Relaxed surfaces of Fe3Co5 (Cmmm)

Miller indices refer to the conventional cell with roughly a = 5.8 Å, b = 7.9 Å, c = 4.0 Å. A slab's termination, or an adsorbate's site, needn't be the most stable one. Unless it was free, the lattice is the bulk crystal's, which may come from another functional.

A (001) slab (15 Co and 9 Fe atoms, net moment 54.4 μB), relaxed in r2SCAN with the first 8 atoms held:
24
Lattice="4.8967 0 0 -1.6209 4.6206 0 0 0 24.1319" pbc="T T F"
Fe 0 0 11.067
Co 2.448 0 11.067
Co -0.81 2.31 11.067
Co 1.638 2.31 11.067
Co 0.817 1.152 13.065
Fe 3.262 1.159 13.065
Fe 0.014 3.462 13.065
Co 2.459 3.468 13.065
Fe 0 0 7.09
Co 2.448 0 7.118
Co -0.81 2.31 7.118
Co 1.638 2.31 7.137
Fe 3.254 1.164 9.039
Fe 0.021 3.456 9.039
Co 0.812 1.145 9.075
Co 2.464 3.475 9.075
Fe 0 0 15.064
Co 2.448 0 15.068
Co -0.81 2.31 15.068
Co 1.638 2.31 15.077
Co 0.819 1.155 16.95
Co 2.457 3.465 16.95
Fe 3.273 1.151 17.099
Fe 0.002 3.47 17.099

A (010) slab (15 Co and 9 Fe atoms, net moment 54.5 μB), relaxed in r2SCAN with the first 8 atoms held:
24
Lattice="3.9968 0 0 0 5.664 0 0 0 24.1334" pbc="T T F"
Fe 1.998 0 11.078
Co 0 1.416 11.071
Fe 1.998 2.832 11.065
Co 0 4.248 11.071
Co 0 0 13.069
Co 1.998 1.419 13.069
Fe 0 2.832 13.069
Co 1.998 4.245 13.069
Fe 1.998 0 7.043
Fe 1.998 2.832 7.033
Co 0 1.417 7.188
Co 0 4.247 7.188
Fe 0 0 9.072
Co 1.998 1.422 9.07
Co 0 2.832 9.063
Co 1.998 4.242 9.07
Fe 1.998 0 15.111
Co 0 1.395 15.054
Fe 1.998 2.832 15.089
Co 0 4.269 15.054
Co 1.998 1.453 17.006
Co 0 2.832 16.984
Co 1.998 4.211 17.006
Fe 0 0 17.073

A (221) slab (30 Co and 18 Fe atoms, net moment 109 μB), relaxed in r2SCAN:
48
Lattice="4.8967 0 0 1.6209 9.2329 0 0 0 24.1476" pbc="T T F"
Fe 0.01 0.021 7.047
Fe 1.621 2.313 7.041
Fe 3.239 4.598 7.047
Co 5.707 4.634 7.149
Co 2.435 6.928 7.135
Co 4.887 6.922 7.141
Co 4.075 2.306 7.179
Co 4.059 9.215 7.171
Co 0.813 1.154 9.065
Co 3.256 1.153 9.054
Co 2.444 3.462 9.063
Fe 4.895 3.466 9.058
Fe 1.619 5.777 9.056
Co 4.06 5.757 9.082
Fe 3.253 8.07 9.058
Co 5.704 8.097 9.082
Fe 0.004 0.004 11.075
Co 2.45 0.001 11.074
Fe 1.635 2.311 11.065
Co 4.079 2.307 11.072
Co 0.811 4.616 11.075
Co 3.254 4.613 11.074
Co 2.44 6.926 11.077
Fe 4.886 6.92 11.072
Fe 3.262 1.149 13.083
Co 0.818 1.153 13.075
Co 2.447 3.46 13.073
Fe 4.892 3.457 13.072
Fe 1.632 5.773 13.075
Co 4.078 5.767 13.07
Co 3.263 8.08 13.074
Co 5.707 8.078 13.072
Co 1.64 2.308 15.093
Co 4.084 2.307 15.083
Co 0.813 4.596 15.066
Fe 3.265 4.623 15.09
Co 2.458 6.936 15.066
Fe 4.898 6.916 15.092
Fe 1.622 9.227 15.089
Co 4.073 9.231 15.085
Co 0.822 1.154 16.968
Co 2.459 3.478 16.976
Co 1.631 5.771 17.007
Co 4.082 5.765 17.013
Co 5.707 8.06 16.999
Fe 3.276 1.147 17.106
Fe 4.887 3.439 17.1
Fe 3.278 8.096 17.101

A (110) slab (15 Co and 9 Fe atoms, net moment 54.8 μB), relaxed in r2SCAN with the first 8 atoms held:
24
Lattice="3.9968 0 0 0 4.8967 0 0 0 26.8506" pbc="T T F"
Co 0 0.81 11.691
Co 0 3.259 11.691
Co 1.998 2.438 12.848
Fe 1.998 4.883 12.842
Fe 0 1.621 14.001
Co 0 4.069 14.001
Co 1.998 0.804 15.153
Fe 1.998 3.256 15.16
Co 0 4.134 7.156
Co 0 1.689 7.276
Co 1.998 0.797 8.213
Fe 1.998 3.249 8.171
Co 0 2.464 9.424
Fe 0 4.893 9.357
Fe 1.998 1.62 10.527
Co 1.998 4.07 10.534
Co 0 2.441 16.313
Co 0 4.882 16.315
Fe 1.998 1.614 17.462
Co 1.998 4.069 17.458
Co 0 0.802 18.632
Fe 0 3.266 18.692
Co 1.998 2.377 19.626
Fe 1.998 4.797 19.7

A (111) slab (40 Co and 24 Fe atoms, net moment 146.4 μB), relaxed in r2SCAN:
64
Lattice="4.8967 0 0 -1.6548 12.2187 0 0 0 26.2313" pbc="T T F"
Fe 1.713 3.526 7.18
Co 4.131 3.468 7.261
Fe 3.287 5.648 7.822
Co 0.853 5.664 7.909
Fe 0.042 11.806 7.901
Co 2.464 11.871 7.977
Co 3.248 1.731 8.534
Co 0.836 1.743 8.585
Co -0.018 7.825 8.644
Co 2.441 7.827 8.631
Fe 1.576 10.026 9.237
Co -0.867 10.031 9.281
Fe 0.019 3.933 9.365
Co 2.471 3.936 9.369
Fe 0.002 0.001 10.109
Co -0.823 6.102 10.101
Fe 1.633 6.124 10.088
Co 0.79 12.205 10.106
Fe 1.64 2.179 10.849
Co 0.789 8.302 10.847
Fe 3.239 8.299 10.811
Co 4.079 2.175 10.865
Co 0.823 4.36 11.621
Co 3.269 4.354 11.624
Co -0.035 10.461 11.574
Co 2.411 10.468 11.584
Co 0.83 0.43 12.371
Fe 3.274 0.431 12.374
Fe -0.014 6.54 12.356
Co 2.439 6.548 12.354
Fe 0.011 2.611 13.128
Co 2.459 2.609 13.131
Co -0.838 8.73 13.1
Fe 1.61 8.728 13.104
Fe 1.635 4.799 13.875
Co 4.079 4.791 13.877
Co 0.791 10.909 13.86
Fe 3.244 10.907 13.858
Co 4.107 0.871 14.647
Co 0.798 6.978 14.61
Co 3.248 6.985 14.608
Co 1.656 0.878 14.658
Co 0.832 3.037 15.384
Fe 3.278 3.039 15.42
Fe -0.019 9.16 15.382
Co 2.438 9.164 15.366
Fe -0.012 5.215 16.143
Co 2.443 5.237 16.13
Fe 1.619 11.338 16.122
Co -0.824 11.352 16.125
Co -0.85 7.403 16.862
Fe 1.602 7.406 16.866
Fe 0.045 1.313 16.995
Co 2.487 1.308 16.95
Co 1.639 3.514 17.587
Co 4.077 3.512 17.601
Co 0.785 9.596 17.646
Co 3.27 9.608 17.697
Co 0.768 5.675 18.322
Co 2.399 11.686 18.254
Fe -0.076 11.752 18.33
Fe 3.231 5.691 18.409
Co 2.387 7.871 18.97
Fe -0.092 7.813 19.051

A (112) slab (60 Co and 36 Fe atoms, net moment 219.1 μB), relaxed in r2SCAN:
96
Lattice="4.8967 0 0 1.5871 20.137 0 0 0 25.1452" pbc="T T F"
Co 0.875 2.073 7.189
Co 3.332 2.08 7.288
Fe 3.318 6.067 7.607
Fe 1.694 16.161 7.607
Co 0.844 6.117 7.702
Co 4.102 16.198 7.721
Fe 1.63 20.122 8.031
Co 0.82 9.989 8.118
Fe 3.287 10.078 8.061
Co 4.066 20.109 8.075
Co 2.437 3.99 8.444
Fe 4.884 3.963 8.38
Fe 3.263 14.051 8.422
Co 5.707 14.118 8.551
Co 4.844 7.953 8.83
Co 3.209 18.035 8.847
Co 2.428 7.943 8.877
Co 5.69 18.012 8.913
Fe 4.83 11.942 9.232
Co 2.391 11.925 9.329
Fe 1.674 1.845 9.353
Co 4.13 1.84 9.425
Fe 1.619 5.821 9.836
Co 4.066 5.812 9.827
Co 2.437 15.898 9.847
Fe 4.878 15.909 9.864
Fe 1.592 9.801 10.267
Co 4.043 9.812 10.268
Co 2.412 19.865 10.31
Fe 4.852 19.851 10.294
Co 0.809 3.702 10.744
Co 3.257 3.699 10.736
Co 1.587 13.767 10.722
Co 4.031 13.772 10.726
Co 0.78 7.681 11.18
Fe 3.24 7.688 11.166
Fe 1.607 17.755 11.208
Co 4.043 17.752 11.226
Fe 3.223 11.66 11.618
Co 5.667 11.664 11.622
Co 2.464 1.585 11.676
Fe 4.915 1.584 11.68
Co 2.441 5.559 12.111
Fe 4.885 5.555 12.112
Fe 3.243 15.627 12.131
Co 5.697 15.628 12.133
Co 2.422 9.538 12.554
Co 4.87 9.537 12.552
Co 3.234 19.6 12.593
Co 5.682 19.6 12.592
Fe 1.633 3.446 13.033
Co 4.076 3.442 13.035
Co 2.408 13.51 13.012
Fe 4.862 13.51 13.014
Fe 1.603 7.417 13.466
Co 4.053 7.415 13.469
Co 2.438 17.474 13.523
Fe 4.882 17.478 13.527
Fe 1.601 11.383 13.937
Co 4.061 11.385 13.92
Co 0.841 1.319 13.965
Fe 3.278 1.312 13.979
Co 0.812 5.299 14.401
Co 3.261 5.301 14.409
Co 1.621 15.37 14.424
Co 4.074 15.366 14.419
Co 0.796 9.273 14.835
Fe 3.252 9.287 14.851
Fe 1.616 19.337 14.878
Co 4.061 19.326 14.877
Co 2.451 3.188 15.318
Fe 4.899 3.18 15.309
Fe 3.227 13.229 15.281
Co 5.668 13.24 15.299
Co 2.388 7.16 15.72
Fe 4.844 7.155 15.792
Co 5.714 17.212 15.816
Fe 3.274 17.195 15.913
Co 2.415 11.125 16.232
Co 1.674 1.048 16.315
Co 4.089 1.058 16.268
Co 4.896 11.103 16.298
Co 2.398 15.02 16.594
Co 4.081 5.01 16.701
Fe 4.841 15.087 16.724
Fe 1.634 5.038 16.766
Co 2.388 19.149 17.027
Fe 1.578 9.015 17.114
Co 4.039 9.029 17.07
Fe 4.818 19.06 17.084
Co 0.777 2.883 17.443
Co 4.003 12.94 17.424
Fe 3.2 2.934 17.538
Fe 1.514 12.977 17.538
Co 3.186 6.92 17.857
Co 0.746 6.928 17.956
